Relaxed crystal structures

SrTiTeO5 (P4/mmm), relaxed in r2SCAN:
{"group": "P4/mmm", "cell": {"a": 5.394, "c": 8.018}, "sites": [["Sr", "2e", 0, 0.5, 0.5], ["Ti", "2g", 0, 0, 0.2427], ["Te", "2h", 0.5, 0.5, 0.1957], ["O", "1a", 0, 0, 0], ["O", "1b", 0, 0, 0.5], ["O", "8r", 0.2593, 0.2593, 0.2848]]}

SrTiTeO5 (P-1), relaxed in r2SCAN:
{"group": "P-1", "cell": {"a": 5.266, "b": 5.347, "c": 8.928, "alpha": 90.72, "beta": 71.07, "gamma": 92.21}, "sites": [["Ti", "1a", 0, 0, 0], ["Ti", "1e", 0.5, 0.5, 0], ["Sr", "2i", 0.3923, 0.9634, 0.2466], ["Te", "2i", 0.93, 0.4175, 0.3305], ["O", "2i", 0.8944, 0.0948, 0.2376], ["O", "2i", 0.3081, 0.4333, 0.2349], ["O", "2i", 0.2499, 0.2809, 0.9416], ["O", "2i", 0.7135, 0.2069, -0.0135], ["O", "2i", 0.9309, 0.2583, 0.5154]]}

SrTiTeO5 (P21/c), relaxed in r2SCAN:
{"group": "P2_1/a", "cell": {"a": 8.79, "b": 9.047, "c": 7.841, "beta": 125.45}, "sites": [["Sr", "4e", 0.2446, 0.4496, 0.2317], ["Ti", "4e", 0.5195, 0.2515, 0.7702], ["Te", "4e", 0.752, 0.4451, 0.2951], ["O", "4e", 0.7113, 0.2746, 0.7639], ["O", "4e", 0.8178, 0.2749, 0.4637], ["O", "4e", 0.1079, 0.1729, 0.0561], ["O", "4e", 0.4321, 0.4844, 0.6735], ["O", "4e", 0.5381, 0.0606, 0.841]]}

SrTiTeO5 (C2/c), relaxed in r2SCAN:
{"group": "C2/c", "cell": {"a": 7.475, "b": 8.969, "c": 7.762, "beta": 116.05}, "sites": [["Sr", "4e", 0, 0.0639, 0.25], ["Ti", "4c", 0.25, 0.25, 0], ["Te", "4e", 0, 0.4677, 0.25], ["O", "4e", 0, 0.7668, 0.25], ["O", "8f", 0.0711, 0.315, 0.1195], ["O", "8f", 0.213, 0.0431, 0.0581]]}

SrTiTeO5 (P21/m), relaxed in r2SCAN:
{"group": "P2_1/m", "cell": {"a": 4.126, "b": 5.486, "c": 9.772, "beta": 100.51}, "sites": [["Sr", "2e", 0.4402, 0.25, 0.8612], ["Ti", "2e", 0.0158, 0.25, 0.1419], ["Te", "2e", 0.7912, 0.25, 0.577], ["O", "2a", 0, 0, 0], ["O", "2e", 0.3311, 0.25, 0.5913], ["O", "2e", 0.5785, 0.25, 0.1323], ["O", "4f", 0.1241, 0.5109, 0.2815]]}

SrTiTeO5 (P21/c), relaxed in r2SCAN:
{"group": "P2_1/c", "cell": {"a": 9.388, "b": 5.433, "c": 8.547, "beta": 101.95}, "sites": [["Sr", "4e", 0.1432, 0.2375, 0.0295], ["Ti", "4e", 0.1482, 0.7358, 0.2576], ["Te", "4e", 0.441, 0.2332, 0.3704], ["O", "4e", 0.0066, 0.0145, 0.7698], ["O", "4e", 0.1377, 0.7057, 0.0496], ["O", "4e", 0.2843, 0.0253, 0.2811], ["O", "4e", 0.3027, 0.9967, 0.8576], ["O", "4e", 0.4181, 0.154, 0.5799]]}

SrTiTeO5 (P21/c), relaxed in r2SCAN:
{"group": "P2_1/c", "cell": {"a": 9.772, "b": 5.408, "c": 8.632, "beta": 104.94}, "sites": [["Sr", "4e", 0.1428, 0.2424, 0.0288], ["Ti", "4e", 0.1428, 0.7425, 0.2652], ["Te", "4e", 0.4255, 0.2603, 0.3583], ["O", "4e", 0.0125, 0.0234, 0.7624], ["O", "4e", 0.1344, 0.7236, 0.0591], ["O", "4e", 0.2685, 0.0411, 0.3171], ["O", "4e", 0.299, 0.9782, 0.8744], ["O", "4e", 0.4118, 0.1847, 0.6407]]}

SrTiTeO5 (P-1), relaxed in r2SCAN:
{"group": "P-1", "cell": {"a": 5.47, "b": 5.538, "c": 37.141, "alpha": 90.36, "beta": 84.26, "gamma": 90.92}, "sites": [["Ti", "1a", 0, 0, 0], ["Ti", "1e", 0.5, 0.5, 0], ["Ti", "2i", 0.9321, 0.9951, 0.1056], ["Ti", "2i", 0.4323, 0.4962, 0.1057], ["Ti", "2i", 0.8663, 0.989, 0.211], ["Ti", "2i", 0.3649, 0.4861, 0.2101], ["Sr", "2i", 0.4658, 0.9995, 0.0528], ["Sr", "2i", 0.9646, 0.4998, 0.053], ["Sr", "2i", 0.3933, 0.9999, 0.1591], ["Sr", "2i", 0.8929, 0.4994, 0.1588], ["Sr", "2i", 0.3471, 0.9603, 0.2688], ["Te", "2i", -0.0944, 0.4247, 0.2764], ["Te", "2i", 0.1847, 0.6042, 0.3564], ["Te", "2i", 0.6979, 0.9129, 0.3587], ["Te", "2i", 0.1497, 0.0271, 0.461], ["Te", "2i", 0.6533, 0.473, 0.4615], ["O", "2i", 0.249, 0.254, 0.9953], ["O", "2i", 0.7467, 0.2458, 0.9987], ["O", "2i", 0.9799, 0.0311, 0.0529], ["O", "2i", 0.4479, 0.4738, 0.0529], ["O", "2i", 0.1767, 0.253, 0.1108], ["O", "2i", 0.6768, 0.7596, 0.1006], ["O", "2i", 0.6795, 0.2597, 0.1072], ["O", "2i", 0.1743, 0.7525, 0.1042], ["O", "2i", 0.8743, 0.9718, 0.1588], ["O", "2i", 0.412, 0.5424, 0.1585], ["O", "2i", 0.1023, 0.2726, 0.2033], ["O", "2i", 0.609, 0.757, 0.2184], ["O", "2i", 0.5927, 0.2508, 0.2091], ["O", "2i", 0.1205, 0.7805, 0.2138], ["O", "2i", 0.8541, 0.0927, 0.2644], ["O", "2i", 0.2566, 0.4489, 0.2654], ["O", "2i", -0.0673, 0.35, 0.3243], ["O", "2i", 0.0666, 0.8409, 0.3262], ["O", "2i", 0.5576, 0.7493, 0.3209], ["O", "2i", 0.3727, 0.8291, 0.3858], ["O", "2i", 0.8662, 0.6693, 0.3851], ["O", "2i", 0.4626, 0.2112, 0.4444], ["O", "2i", 0.9625, 0.2869, 0.4447], ["O", "2i", 0.3278, 0.627, 0.4902], ["O", "2i", 0.824, 0.8716, 0.4908]]}

SrTiTeO5 (Pc), relaxed in r2SCAN:
{"group": "Pa", "cell": {"a": 5.58, "b": 5.547, "c": 34.594, "beta": 87.74}, "sites": [["Ti", "2a", 0, 0.2486, 0.002], ["Ti", "2a", -0.0236, 0.2509, 0.1144], ["Ti", "2a", -0.0499, 0.2493, 0.2268], ["Ti", "2a", -0.0796, 0.2499, 0.339], ["Ti", "2a", -0.1502, 0.246, 0.4499], ["Sr", "2a", 0.5056, 0.2527, 0.9477], ["Sr", "2a", 0.4844, 0.2498, 0.0582], ["Sr", "2a", 0.4596, 0.2501, 0.1706], ["Sr", "2a", 0.4323, 0.2506, 0.2832], ["Sr", "2a", 0.3915, 0.2515, 0.3962], ["O", "2a", 0.0006, 0.2604, 0.9453], ["O", "2a", -0.0302, 0.2343, 0.0583], ["O", "2a", -0.0589, 0.2723, 0.1708], ["O", "2a", -0.087, 0.2214, 0.2832], ["O", "2a", -0.1096, 0.2899, 0.3957], ["O", "2a", 0.2313, 0.9976, 1.0014], ["O", "2a", 0.2359, 0.4965, 0.0041], ["O", "2a", 0.2088, 0.0041, 0.1167], ["O", "2a", 0.2036, 0.5025, 0.1124], ["O", "2a", 0.1799, 1.0013, 0.2241], ["O", "2a", 0.1777, 0.4991, 0.2298], ["O", "2a", 0.1412, -0.007, 0.3429], ["O", "2a", 0.1595, 0.4906, 0.3355], ["O", "2a", 0.1527, 1.0139, 0.4441], ["O", "2a", 0.1132, 0.5258, 0.4569], ["O", "2a", -0.0914, 0.0955, 0.5103], ["Te", "2a", 0.2583, 0.2159, 0.5226], ["O", "2a", 0.0432, 0.6257, 0.5532], ["O", "2a", 0.1853, 0.1259, 0.5749], ["Te", "2a", 0.4755, 0.2769, 0.6053], ["O", "2a", 0.771, 0.4643, 0.6222], ["O", "2a", 0.7523, 0.9652, 0.6846], ["Te", "2a", 0.4503, 0.778, 0.7016], ["O", "2a", 0.1453, 0.6235, 0.7321], ["O", "2a", -0.012, 0.1198, 0.7535], ["Te", "2a", 0.1868, 0.7193, 0.784], ["O", "2a", -0.1225, 0.5471, 0.7995], ["Te", "2a", 0.0191, 0.2489, 0.8862], ["O", "2a", 0.2679, 0.0053, 0.9], ["O", "2a", 0.2583, 0.5052, 0.8971]]}

SrTiTeO5 (P-1), relaxed in r2SCAN:
{"group": "P-1", "cell": {"a": 9.196, "b": 8.616, "c": 3.795, "alpha": 88.67, "beta": 87.3, "gamma": 50.46}, "sites": [["Sr", "2i", 0.2016, 0.2443, 0.7044], ["Ti", "2i", 0.9459, 0.1789, 0.246], ["Te", "2i", 0.4415, 0.7455, 0.0894], ["O", "2i", 0.0319, 0.8751, 0.2589], ["O", "2i", 0.9407, 0.3888, 0.2425], ["O", "2i", 0.2399, 0.0168, 0.202], ["O", "2i", 0.6807, 0.2943, 0.2439], ["O", "2i", 0.5627, 0.8063, 0.7772]]}

SrTiTeO5 (P21), relaxed in r2SCAN:
{"group": "P112_1", "cell": {"a": 9.262, "b": 8.55, "c": 3.802, "gamma": 50.79}, "sites": [["Sr", "2a", 0.2007, 0.243, 0.74], ["Ti", "2a", 0.9483, 0.1776, 0.245], ["Te", "2a", 0.437, 0.744, 0.1074], ["O", "2a", 0.0305, 0.875, 0.2449], ["O", "2a", 0.9452, 0.3876, 0.2473], ["O", "2a", 0.2401, 0.0148, 0.2266], ["O", "2a", 0.3129, 0.7083, 0.757], ["O", "2a", 0.5536, 0.8089, 0.8093]]}

SrTiTeO5 (P-1), relaxed in r2SCAN:
{"group": "P-1", "cell": {"a": 7.611, "b": 7.875, "c": 8.487, "alpha": 111.91, "beta": 90.55, "gamma": 94.77}, "sites": [["Sr", "2i", 0.1503, 0.201, 0.462], ["Sr", "2i", 0.3361, 0.7977, 0.5542], ["Ti", "2i", 0.1293, 0.0487, 0.8769], ["Ti", "2i", 0.3781, 0.9449, 0.1289], ["Te", "2i", 0.0333, 0.586, 0.8356], ["Te", "2i", 0.4689, 0.4336, 0.1976], ["O", "2i", 0.0723, 0.7634, 0.7382], ["O", "2i", 0.0908, 0.5891, 0.3517], ["O", "2i", 0.1258, 0.9456, 0.0827], ["O", "2i", 0.1304, 0.0481, 0.6678], ["O", "2i", 0.1641, 0.306, 0.0326], ["O", "2i", 0.3344, 0.4879, 0.6467], ["O", "2i", 0.371, 0.0047, 0.8967], ["O", "2i", 0.3773, 0.9483, 0.3376], ["O", "2i", 0.3967, 0.2364, 0.2636], ["O", "2i", 0.4055, 0.6854, 0.9972]]}

SrTiTeO5 (P-1), relaxed in r2SCAN:
{"group": "P-1", "cell": {"a": 3.795, "b": 7.61, "c": 8.615, "alpha": 111.27, "beta": 88.65, "gamma": 88.29}, "sites": [["Sr", "2i", 0.2956, 0.7984, 0.5542], ["Ti", "2i", 0.2459, 0.9459, 0.1248], ["Te", "2i", 0.09, 0.4416, 0.1871], ["O", "2i", 0.2022, 0.2399, 0.2567], ["O", "2i", 0.2225, 0.4374, 0.631], ["O", "2i", 0.2422, 0.9407, 0.3295], ["O", "2i", 0.2428, 0.6805, 0.9752], ["O", "2i", 0.2591, 0.0318, 0.907]]}

SrTiTeO5 (P-1), relaxed in r2SCAN:
{"group": "P-1", "cell": {"a": 3.892, "b": 7.378, "c": 9.831, "alpha": 104.66, "beta": 92.3, "gamma": 104.51}, "sites": [["Sr", "2i", 0.1247, 0.2999, 0.0752], ["Ti", "2i", 0.2381, 0.4617, 0.6078], ["Te", "2i", 0.4245, 0.1049, 0.75], ["O", "2i", 0.0689, 0.0131, 0.8562], ["O", "2i", 0.1399, 0.2187, 0.651], ["O", "2i", 0.2701, 0.5567, 0.4379], ["O", "2i", 0.3381, 0.6426, 0.7636], ["O", "2i", 0.3566, 0.6722, 0.1028]]}
